Relaxed structures from a DFT study of In on Al's site at the threading mixed (a+c) dislocation in AlN (P63mc)

They can include metastable forms and reference structures, such as a clean host or a free molecule. Learned potentials proposed many of the starting structures, and made any amorphous part.

The defect in the dipole's cell (Al335InN336, charge +2, net moment 2 μB), relaxed in r2SCAN:
672
Lattice="18.421 -18.8895 1.8583 18.7425 18.8895 -2.6399 0 0 9.9566" pbc="T T T"
N 16.713 11.747 -1.474
N 22.901 11.657 -1.53
Al 27.5 7.224 -1.375
N 19.836 11.7 -1.421
N 21.564 14.376 -1.271
N 15.32 14.512 -1.335
Al 25.946 9.845 -1.239
Al 13.505 9.938 -1.158
N 18.476 14.424 -1.239
Al 24.437 7.209 -1.06
Al 26.07 4.585 -1.015
Al 15.114 7.2 -1.006
Al 22.878 9.871 -0.985
Al 24.466 12.513 -0.991
N 20.382 17.099 -0.975
N 17.296 17.164 -0.968
Al 18.26 7.215 -0.886
Al 21.368 7.203 -0.903
Al 16.658 9.921 -0.944
Al 19.788 9.895 -0.888
Al 15.149 12.656 -0.93
Al 31.37 1.284 -0.751
Al 27.869 2.024 -0.758
Al 16.834 4.514 -0.804
Al 19.956 4.52 -0.769
Al 23.035 4.523 -0.833
Al 18.304 12.6 -0.791
Al 21.409 12.567 -0.811
Al 34.493 0.995 -0.653
Al 24.829 1.852 -0.665
Al 29.575 -0.5 -0.556
Al 18.674 1.82 -0.583
Al 21.757 1.821 -0.602
Al 16.961 15.337 -0.595
Al 20.074 15.283 -0.571
Al 23.576 -0.878 -0.385
Al 26.651 -0.806 -0.395
N 31.885 4.656 -0.279
Al 18.898 18.01 -0.276
Al 9.434 0.451 -0.092
Al 33.442 3.714 -0.099
Al 6.542 0.777 0.045
N 7.096 4.412 -0.025
N 30.452 -4.236 0.139
Al 3.489 0.867 0.057
Al 27.193 -6.251 0.173
Al 13.185 -3.686 0.226
Al 28.649 -3.469 0.165
N 8.837 7.094 0.294
Al 5.428 3.54 0.38
N 29.084 4.549 0.434
N 10.407 9.906 0.445
N 10.383 4.266 0.472
N 27.471 7.221 0.504
Al 30.381 -6.137 0.561
Al 8.623 3.45 0.595
N 11.968 7.114 0.645
N 25.918 9.878 0.645
Al 11.779 -6.386 0.729
N 8.733 -4.685 0.695
Al 30.674 3.606 0.722
Al 7.194 6.211 0.692
N 7.187 -7.282 0.831
N 24.429 7.21 0.828
N 13.527 9.939 0.757
N 32.629 -1.56 0.911
N 26.075 4.555 0.864
Al 29.053 6.362 0.923
N 15.129 7.189 0.907
N 22.861 9.888 0.907
N 24.428 12.554 0.894
Al 10.267 -9.033 1.004
Al 10.296 -3.902 1.041
N 13.674 4.405 0.952
Al 10.366 6.129 1.035
N 18.271 7.21 1.018
N 21.371 7.202 0.992
N 16.667 9.928 0.964
N 19.785 9.906 1.012
N 15.161 12.678 0.977
Al 32.197 -3.427 1.073
N 31.29 1.634 1.143
N 27.907 1.938 1.129
N 16.853 4.493 1.103
N 19.974 4.507 1.131
N 23.05 4.511 1.06
Al 27.488 8.991 1.067
N 18.292 12.622 1.112
N 21.383 12.595 1.085
N 5.836 -4.58 1.203
N 24.855 1.828 1.233
Al 11.941 8.972 1.188
Al 8.758 -6.436 1.259
N 29.557 -0.547 1.328
N 34.46 1.049 1.256
N 12.483 1.604 1.303
N 15.597 1.76 1.302
N 18.695 1.801 1.318
N 21.782 1.805 1.299
Al 25.994 6.343 1.338
N 20.028 15.319 1.328
N 16.917 15.363 1.306
Al 27.631 3.728 1.432
Al 13.558 6.256 1.409
Al 24.418 8.986 1.392
Al 13.528 11.772 1.353
N 7.784 -1.994 1.513
N 20.515 -0.906 1.526
N 23.596 -0.897 1.514
N 26.656 -0.835 1.501
Al 12.153 3.441 1.521
Al 15.081 9.019 1.455
N 4.718 -1.842 1.61
N 11.301 -1.34 1.619
N 14.338 -1 1.614
N 17.428 -0.919 1.559
Al 34.262 -0.793 1.607
Al 16.716 6.314 1.593
Al 19.84 6.314 1.637
Al 22.932 6.309 1.556
Al 18.224 9.014 1.583
Al 21.336 8.991 1.563
Al 22.918 11.65 1.559
Al 16.696 11.728 1.599
N 18.849 18.05 1.621
N 22.323 -14.388 1.703
N 19.21 -14.336 1.72
N 19.239 -3.612 1.747
N 22.335 -3.616 1.726
Al 31.299 -0.568 1.75
Al 15.321 3.583 1.708
Al 24.614 3.637 1.655
Al 19.833 11.686 1.657
Al 15.26 14.466 1.683
Al 7.404 -3.779 1.782
N 25.458 -3.593 1.784
N 9.404 0.481 1.767
Al 18.45 3.615 1.772
Al 21.547 3.615 1.755
N 33.379 3.808 1.785
Al 18.449 14.392 1.825
Al 21.55 14.353 1.809
Al 18.837 -17.978 1.94
N 16.164 -14.265 1.878
N 20.933 -11.685 1.865
N 24.079 -11.737 1.922
N 22.549 -9.02 1.927
N 20.938 -6.316 1.869
N 24.062 -6.322 1.906
N 16.173 -3.634 1.857
N 6.552 0.812 1.933
Al 23.356 0.919 1.939
Al 26.434 0.99 1.885
Al 29.486 1.284 1.884
N 17.838 -11.642 1.969
N 19.431 -8.99 1.954
N 25.694 -9.031 2.047
N 17.843 -6.308 1.957
Al 4.395 -3.651 1.995
N 28.615 -3.467 2.038
Al 14.122 0.832 1.989
N 3.504 0.893 1.955
Al 17.192 0.898 1.982
Al 20.274 0.908 1.971
Al 33.022 2.031 2.017
N 16.344 -8.981 2.132
N 27.211 -6.269 2.08
N 13.158 -3.762 2.091
Al 17.279 17.118 2.104
Al 20.356 17.07 2.1
Al 20.733 -15.295 2.206
N 14.781 -6.345 2.186
Al 19.01 -1.801 2.201
Al 22.09 -1.8 2.177
Al 25.175 -1.768 2.187
Al 28.255 -1.633 2.197
Al 11.166 0.525 2.151
Al 17.674 -15.254 2.287
N 14.768 -11.612 2.252
Al 15.941 -1.824 2.272
Al 9.459 -1.47 2.315
Al 6.326 -1.019 2.275
Al 3.232 -0.926 2.334
N 5.45 3.568 2.287
Al 19.378 -12.578 2.445
Al 22.474 -12.615 2.417
Al 17.742 -4.506 2.447
Al 20.808 -4.507 2.37
Al 23.917 -4.501 2.389
Al 12.899 -1.973 2.376
Al 20.985 -9.901 2.506
Al 24.104 -9.93 2.548
N 13.269 -8.976 2.462
Al 19.407 -7.198 2.519
Al 22.504 -7.212 2.487
N 30.408 -6.164 2.47
Al 27.068 -4.429 2.535
N 8.631 3.435 2.48
N 30.373 3.882 2.496
Al 16.326 -12.529 2.641
Al 17.906 -9.876 2.617
Al 25.641 -7.201 2.59
N 11.724 -6.338 2.606
Al 14.727 -4.555 2.645
Al 8.174 1.601 2.628
Al 5.1 1.743 2.648
N 7.221 6.222 2.6
N 11.733 -11.609 2.692
Al 27.245 -9.951 2.74
Al 16.351 -7.204 2.692
Al 2.02 1.802 2.653
Al 28.789 -7.137 2.849
N 10.181 -3.645 2.802
Al 32.001 4.702 2.807
N 28.962 6.378 2.804
Al 14.846 -9.856 2.885
N 10.215 -8.999 2.883
Al 13.301 -12.498 3.045
Al 13.307 -7.212 3.022
N 32.154 -3.423 2.978
Al 7.094 4.378 3.037
N 10.42 6.12 2.958
N 27.433 8.989 2.95
N 8.714 -6.343 3.14
Al 11.734 -4.553 3.129
Al 30.408 -4.327 3.056
N 11.974 8.957 3.106
N 25.938 6.319 3.225
Al 11.797 -9.862 3.287
N 27.524 3.686 3.294
N 13.586 6.237 3.32
N 24.387 8.981 3.28
N 13.557 11.788 3.26
N 12.142 3.438 3.418
Al 8.804 7.083 3.355
N 15.1 9.017 3.365
N 22.912 11.663 3.449
Al 10.281 -7.255 3.482
N 34.217 -0.766 3.492
N 24.551 3.599 3.548
Al 29.038 4.675 3.535
N 16.713 6.299 3.498
N 19.819 6.298 3.537
N 22.896 6.289 3.451
N 18.224 9.015 3.487
N 21.322 8.988 3.459
Al 10.369 9.893 3.51
N 16.71 11.751 3.509
N 31.29 -0.508 3.597
N 15.299 3.559 3.615
Al 10.425 4.299 3.557
Al 27.486 7.252 3.606
N 19.84 11.7 3.557
N 15.344 14.523 3.614
N 7.337 -3.699 3.668
N 18.417 3.589 3.675
N 21.502 3.585 3.654
Al 11.952 7.125 3.706
Al 25.951 9.875 3.731
N 18.491 14.421 3.73
N 21.574 14.377 3.705
N 18.839 -17.947 3.841
Al 8.925 -4.61 3.823
N 23.316 0.884 3.84
N 26.419 0.964 3.785
N 29.537 1.364 3.774
Al 13.503 9.941 3.821
Al 7.239 -7.258 3.921
N 4.344 -3.607 3.887
N 14.093 0.798 3.886
N 17.155 0.864 3.881
N 20.232 0.875 3.871
N 33.003 2.047 3.889
Al 24.437 7.219 3.916
Al 32.62 -1.664 3.952
N 11.15 0.551 4.03
Al 13.657 4.451 4.013
Al 26.054 4.587 3.965
Al 15.114 7.202 3.972
Al 16.656 9.922 4.033
Al 22.881 9.876 3.993
Al 24.477 12.526 3.987
Al 15.138 12.662 4.041
N 20.385 17.098 4.002
N 17.302 17.164 4.011
N 20.744 -15.272 4.109
N 18.964 -1.834 4.101
N 22.05 -1.831 4.078
N 25.144 -1.797 4.089
N 28.229 -1.651 4.079
Al 23.03 4.527 4.146
Al 18.26 7.216 4.092
Al 21.368 7.206 4.074
Al 19.79 9.896 4.09
N 17.662 -15.224 4.183
N 15.892 -1.861 4.172
N 9.394 -1.36 4.209
N 6.272 -0.971 4.177
N 3.179 -0.883 4.234
Al 27.873 2.046 4.221
Al 16.834 4.515 4.174
Al 19.954 4.521 4.209
Al 18.308 12.6 4.186
Al 21.414 12.569 4.165
N 19.373 -12.562 4.341
N 22.485 -12.597 4.319
Al 5.846 -4.61 4.293
N 17.694 -4.534 4.34
N 20.773 -4.529 4.269
N 23.891 -4.521 4.295
N 12.872 -2.022 4.255
Al 34.48 0.981 4.314
Al 31.399 1.245 4.31
Al 24.827 1.858 4.312
N 20.977 -9.896 4.405
N 19.378 -7.208 4.415
N 22.491 -7.221 4.39
N 27.042 -4.457 4.434
Al 12.503 1.681 4.369
Al 15.586 1.793 4.374
Al 18.674 1.821 4.394
Al 21.756 1.823 4.376
Al 17.007 15.339 4.389
Al 20.086 15.282 4.405
N 16.304 -12.505 4.527
N 17.881 -9.87 4.508
N 24.112 -9.928 4.455
N 25.644 -7.215 4.503
N 14.664 -4.591 4.53
Al 29.558 -0.481 4.45
N 8.126 1.66 4.521
N 5.06 1.786 4.548
Al 17.361 -17.032 4.566
N 16.304 -7.214 4.58
Al 7.723 -2.04 4.6
Al 11.261 -1.226 4.639
Al 17.413 -0.892 4.637
Al 20.491 -0.887 4.604
Al 23.567 -0.876 4.593
Al 26.625 -0.789 4.584
N 1.974 1.842 4.552
N 27.267 -9.969 4.656
Al 4.683 -1.872 4.686
Al 14.328 -0.949 4.692
N 31.861 4.65 4.667
Al 18.907 18.013 4.702
Al 19.246 -14.37 4.802
Al 22.342 -14.416 4.777
N 14.807 -9.847 4.771
N 28.8 -7.172 4.758
Al 19.226 -3.595 4.827
Al 22.307 -3.599 4.801
N 13.258 -12.449 4.924
Al 20.949 -11.698 4.944
N 13.236 -7.226 4.905
Al 20.929 -6.304 4.947
N 30.231 -4.356 4.91
Al 16.178 -3.607 4.941
Al 25.413 -3.567 4.86
Al 9.434 0.471 4.855
Al 33.419 3.699 4.874
Al 16.224 -14.298 4.978
Al 24.073 -11.747 4.991
Al 19.445 -8.988 5.036
Al 22.543 -9.017 5.001
Al 17.852 -6.294 5.041
Al 24.039 -6.308 4.978
N 11.621 -4.598 4.994
Al 28.562 -3.462 5.001
Al 6.539 0.777 5.021
Al 3.484 0.865 5.034
N 7.091 4.415 4.952
Al 17.879 -11.654 5.056
Al 25.671 -9.032 5.114
Al 27.174 -6.254 5.146
N 11.741 -9.864 5.168
Al 16.38 -8.972 5.221
Al 13.203 -3.686 5.204
Al 14.842 -11.605 5.347
Al 14.807 -6.324 5.281
N 8.835 7.089 5.273
N 10.211 -7.263 5.357
Al 5.426 3.54 5.356
N 29.006 4.635 5.375
N 10.397 9.891 5.428
Al 30.328 -6.177 5.473
N 10.382 4.26 5.451
N 27.453 7.24 5.487
Al 13.317 -8.976 5.554
Al 8.615 3.45 5.566
N 11.968 7.109 5.623
N 25.905 9.874 5.618
Al 11.767 -6.347 5.696
N 8.842 -4.554 5.731
Al 7.191 6.21 5.671
N 13.533 9.93 5.738
Al 11.789 -11.601 5.795
N 7.208 -7.242 5.8
Al 30.576 3.841 5.757
N 26.061 4.559 5.848
N 24.42 7.211 5.804
N 32.646 -1.514 5.861
N 13.671 4.397 5.931
Al 29.031 6.401 5.918
N 15.128 7.184 5.885
N 16.666 9.927 5.941
N 22.857 9.888 5.885
N 24.423 12.557 5.876
Al 10.261 -9.007 5.98
Al 10.412 -3.561 5.999
N 23.044 4.511 6.039
Al 10.365 6.126 6.013
N 18.269 7.208 5.996
N 21.368 7.202 5.97
Al 27.476 8.998 6.05
N 19.783 9.905 5.99
N 15.157 12.693 5.954
N 27.922 1.97 6.106
N 16.851 4.489 6.082
N 19.972 4.506 6.11
N 18.294 12.624 6.089
N 21.38 12.596 6.061
Al 8.782 -6.37 6.22
N 5.854 -4.569 6.173
Al 32.459 -3.304 6.2
N 34.493 1.058 6.22
N 31.404 1.416 6.196
N 24.854 1.834 6.21
Al 11.941 8.967 6.164
N 29.55 -0.521 6.319
N 12.488 1.585 6.284
N 15.593 1.751 6.28
N 18.693 1.799 6.296
N 21.78 1.805 6.277
Al 25.983 6.348 6.317
Al 13.522 11.764 6.329
N 20.037 15.321 6.306
N 16.961 15.366 6.291
Al 27.63 3.761 6.418
Al 13.557 6.252 6.387
Al 15.082 9.014 6.434
Al 24.41 8.982 6.371
N 17.315 -16.996 6.46
N 7.763 -1.944 6.487
N 11.165 -1.574 6.523
N 17.414 -0.922 6.539
N 20.508 -0.906 6.505
N 23.588 -0.895 6.492
N 26.632 -0.809 6.475
Al 12.148 3.438 6.498
Al 22.927 6.309 6.536
Al 21.333 8.99 6.542
Al 22.912 11.649 6.537
N 4.715 -1.838 6.588
N 14.294 -1.014 6.602
Al 34.285 -0.766 6.583
Al 24.607 3.639 6.635
Al 16.716 6.31 6.572
Al 19.838 6.312 6.616
Al 18.223 9.013 6.562
Al 16.695 11.726 6.572
Al 19.832 11.684 6.635
N 18.865 18.055 6.599
N 22.319 -14.389 6.681
N 19.203 -14.34 6.698
N 19.232 -3.613 6.726
N 22.326 -3.616 6.705
Al 31.313 -0.489 6.723
N 9.424 0.52 6.731
Al 15.32 3.577 6.686
Al 21.544 3.614 6.735
N 33.391 3.794 6.744
Al 15.339 14.458 6.723
N 20.931 -11.687 6.844
N 20.936 -6.316 6.848
Al 7.402 -3.728 6.751
N 16.162 -3.638 6.835
N 25.433 -3.585 6.768
Al 18.449 3.613 6.751
Al 18.472 14.389 6.815
Al 21.55 14.351 6.791
Al 18.83 -17.981 6.916
N 16.15 -14.272 6.859
N 24.078 -11.736 6.9
N 17.837 -11.646 6.947
N 19.431 -8.992 6.932
N 22.548 -9.02 6.905
N 17.842 -6.309 6.935
N 24.058 -6.321 6.885
N 28.485 -3.399 6.871
N 6.558 0.82 6.916
N 3.508 0.894 6.934
Al 20.273 0.907 6.949
Al 23.357 0.92 6.917
Al 26.444 1.01 6.86
Al 29.54 1.368 6.883
N 25.693 -9.031 7.026
Al 4.403 -3.649 6.972
Al 14.124 0.826 6.979
Al 17.191 0.897 6.962
Al 33.045 2.017 7.001
N 16.346 -8.986 7.111
N 27.208 -6.257 7.061
N 13.139 -3.792 7.085
Al 28.234 -1.589 7.145
Al 11.171 0.551 7.13
Al 17.301 17.126 7.086
Al 20.365 17.07 7.08
Al 20.729 -15.297 7.184
N 14.77 -11.621 7.231
N 14.782 -6.352 7.166
Al 19.004 -1.802 7.18
Al 22.086 -1.8 7.157
Al 25.168 -1.758 7.167
Al 17.665 -15.259 7.266
Al 20.803 -4.507 7.349
Al 15.927 -1.83 7.252
Al 9.354 -1.311 7.274
Al 6.301 -1.004 7.266
Al 3.23 -0.925 7.313
N 5.451 3.574 7.264
Al 19.377 -12.58 7.424
Al 22.473 -12.615 7.395
N 13.278 -8.995 7.437
N 30.399 -6.28 7.38
Al 17.737 -4.507 7.426
Al 23.907 -4.5 7.371
Al 12.863 -2.008 7.36
Al 20.985 -9.902 7.484
Al 24.103 -9.929 7.526
Al 19.407 -7.2 7.498
Al 22.503 -7.212 7.465
Al 27.048 -4.411 7.503
N 8.628 3.444 7.455
N 30.451 3.683 7.531
Al 16.327 -12.537 7.621
Al 17.908 -9.88 7.595
Al 25.64 -7.198 7.566
N 11.727 -6.408 7.576
Al 14.727 -4.566 7.633
Al 8.172 1.623 7.614
Al 2.025 1.804 7.631
Al 5.101 1.751 7.626
N 7.222 6.228 7.58
N 11.733 -11.609 7.672
Al 27.24 -9.957 7.722
Al 16.353 -7.209 7.671
Al 28.784 -7.155 7.825
N 10.108 -3.847 7.775
Al 31.986 4.609 7.815
N 28.979 6.34 7.799
Al 14.852 -9.867 7.865
N 10.211 -9.015 7.861
In 30.314 -4.186 7.894
N 10.42 6.123 7.935
N 27.436 8.97 7.934
Al 13.302 -12.496 8.03
Al 13.319 -7.241 7.998
N 32.369 -3.299 8.029
Al 7.093 4.386 8.017
N 8.692 -6.39 8.098
Al 11.743 -4.667 8.087
N 11.977 8.959 8.081
N 25.939 6.314 8.202
Al 11.799 -9.865 8.265
N 27.562 3.694 8.299
N 13.584 6.235 8.298
Al 8.808 7.09 8.334
N 15.101 9.015 8.344
N 24.38 8.968 8.26
N 13.558 11.789 8.25
N 12.136 3.43 8.393
N 22.895 6.284 8.431
N 21.319 8.985 8.438
Al 10.267 -7.278 8.461
N 34.255 -0.733 8.473
N 24.562 3.597 8.527
Al 10.426 4.304 8.536
Al 29.155 4.602 8.488
N 16.713 6.297 8.477
N 19.819 6.296 8.516
N 18.224 9.013 8.465
Al 10.384 9.91 8.489
N 7.288 -3.678 8.611
N 31.309 -0.507 8.594
N 15.298 3.556 8.592
N 21.505 3.582 8.634
N 18.417 3.587 8.654
Al 11.952 7.128 8.684
N 18.848 -17.946 8.818
Al 8.785 -4.694 8.814
N 23.317 0.882 8.819
N 26.414 0.956 8.762
N 29.497 1.303 8.761
Al 7.219 -7.278 8.904
N 4.334 -3.604 8.865
N 14.095 0.794 8.87
N 17.155 0.863 8.86
N 20.233 0.874 8.85
N 33.027 2.054 8.879
Al 32.677 -1.603 8.969
N 11.159 0.519 8.986
Al 13.655 4.448 8.991
N 20.748 -15.271 9.086
N 15.891 -1.866 9.145
N 18.966 -1.835 9.079
N 22.056 -1.832 9.058
N 25.158 -1.798 9.07
N 28.257 -1.691 9.055
N 17.67 -15.223 9.16
N 20.779 -4.529 9.249
N 12.858 -2.032 9.231
N 9.415 -1.404 9.168
N 6.282 -0.971 9.166
N 3.186 -0.88 9.213
N 19.375 -12.56 9.319
N 22.486 -12.594 9.297
Al 5.828 -4.605 9.275
N 17.693 -4.535 9.319
N 23.915 -4.519 9.278
N 20.978 -9.894 9.383
N 24.115 -9.923 9.433
N 19.38 -7.208 9.393
N 22.496 -7.218 9.369
N 27.131 -4.44 9.431
Al 12.499 1.671 9.356
Al 15.587 1.792 9.357
Al 17.372 -17.029 9.545
N 16.307 -12.511 9.505
N 17.882 -9.872 9.487
N 25.658 -7.206 9.48
N 14.656 -4.593 9.513
N 8.138 1.647 9.497
N 1.98 1.844 9.531
N 5.065 1.788 9.525
N 27.274 -9.957 9.638
N 16.304 -7.219 9.559
Al 7.724 -2.064 9.588
Al 17.414 -0.895 9.615
Al 20.495 -0.889 9.582
Al 4.686 -1.873 9.669
Al 11.278 -1.228 9.699
Al 14.329 -0.956 9.669
Al 19.25 -14.368 9.781
Al 22.343 -14.412 9.756
N 14.806 -9.866 9.751
N 28.841 -7.128 9.75
Al 19.228 -3.596 9.805
Al 22.318 -3.6 9.78
Al 25.448 -3.565 9.838
Al 16.222 -14.305 9.948
N 13.259 -12.51 9.907
Al 20.949 -11.696 9.922
N 13.245 -7.243 9.883
Al 20.932 -6.304 9.926
N 11.622 -4.638 9.949
Al 16.174 -3.609 9.922
Al 17.878 -11.656 10.035
Al 24.074 -11.743 9.97
Al 19.445 -8.988 10.014
Al 22.545 -9.015 9.98
Al 17.852 -6.296 10.02
Al 24.046 -6.307 9.958
N 11.749 -9.887 10.146
Al 25.675 -9.026 10.094
Al 16.377 -8.98 10.2
Al 14.834 -11.631 10.325
N 10.214 -7.288 10.34
Al 14.808 -6.328 10.261
Al 13.321 -8.992 10.536
Al 11.803 -11.629 10.773
N 17.327 -16.989 11.444
